Relaxed crystal structures

Na5LiO2Se (P4/mmm), relaxed in r2SCAN:
{"group": "P4/mmm", "cell": {"a": 4.51, "c": 8.418}, "sites": [["Na", "1a", 0, 0, 0], ["Na", "4i", 0, 0.5, 0.2359], ["Li", "1b", 0, 0, 0.5], ["O", "2g", 0, 0, 0.2894], ["Se", "1c", 0.5, 0.5, 0]]}

LiCuS (P4/nmm), relaxed in r2SCAN:
{"group": "P4/nmm", "origin": 2, "cell": {"a": 3.697, "c": 6.121}, "sites": [["Cu", "2a", 0.75, 0.25, 0], ["Li", "2c", 0.25, 0.25, 0.6533], ["S", "2c", 0.25, 0.25, 0.2506]]}

Li3BeAsS (P4/nmm), relaxed in r2SCAN:
{"group": "P4/nmm", "origin": 2, "cell": {"a": 3.75, "c": 12.366}, "sites": [["Be", "2a", 0.75, 0.25, 0], ["Li", "2b", 0.75, 0.25, 0.5], ["As", "2c", 0.25, 0.25, 0.1106], ["Li", "2c", 0.25, 0.25, 0.3202], ["S", "2c", 0.25, 0.25, 0.6211], ["Li", "2c", 0.25, 0.25, 0.8206]]}

Li2BeZnAs2 (P-4m2), relaxed in r2SCAN:
{"group": "P-4m2", "cell": {"a": 3.885, "c": 6.362}, "sites": [["Be", "1a", 0, 0, 0], ["Zn", "1b", 0.5, 0.5, 0], ["As", "2g", 0, 0.5, 0.2354], ["Li", "2g", 0, 0.5, 0.6501]]}

NaLiS (P63/mmc), relaxed in r2SCAN:
{"group": "P6_3/mmc", "cell": {"a": 4.103, "c": 7.252}, "sites": [["Na", "2a", 0, 0, 0], ["S", "2c", "1/3", "2/3", 0.25], ["Li", "2d", "1/3", "2/3", 0.75]]}

KLiO (P63/mmc), relaxed in B3LYP:
{"group": "P6_3/mmc", "cell": {"a": 3.435, "c": 8.218}, "sites": [["K", "2a", 0, 0, 0], ["O", "2c", "1/3", "2/3", 0.25], ["Li", "2d", "1/3", "2/3", 0.75]]}

LiCuO (P63/mmc), relaxed in r2SCAN:
{"group": "P6_3/mmc", "cell": {"a": 3.311, "c": 7.26}, "sites": [["Cu", "2a", 0, 0, 0], ["O", "2b", 0, 0, 0.25], ["Li", "2c", "1/3", "2/3", 0.25]]}

KLiO (P63/mmc), relaxed in r2SCAN:
{"group": "P6_3/mmc", "cell": {"a": 3.414, "c": 8.118}, "sites": [["K", "2a", 0, 0, 0], ["O", "2c", "1/3", "2/3", 0.25], ["Li", "2d", "1/3", "2/3", 0.75]]}
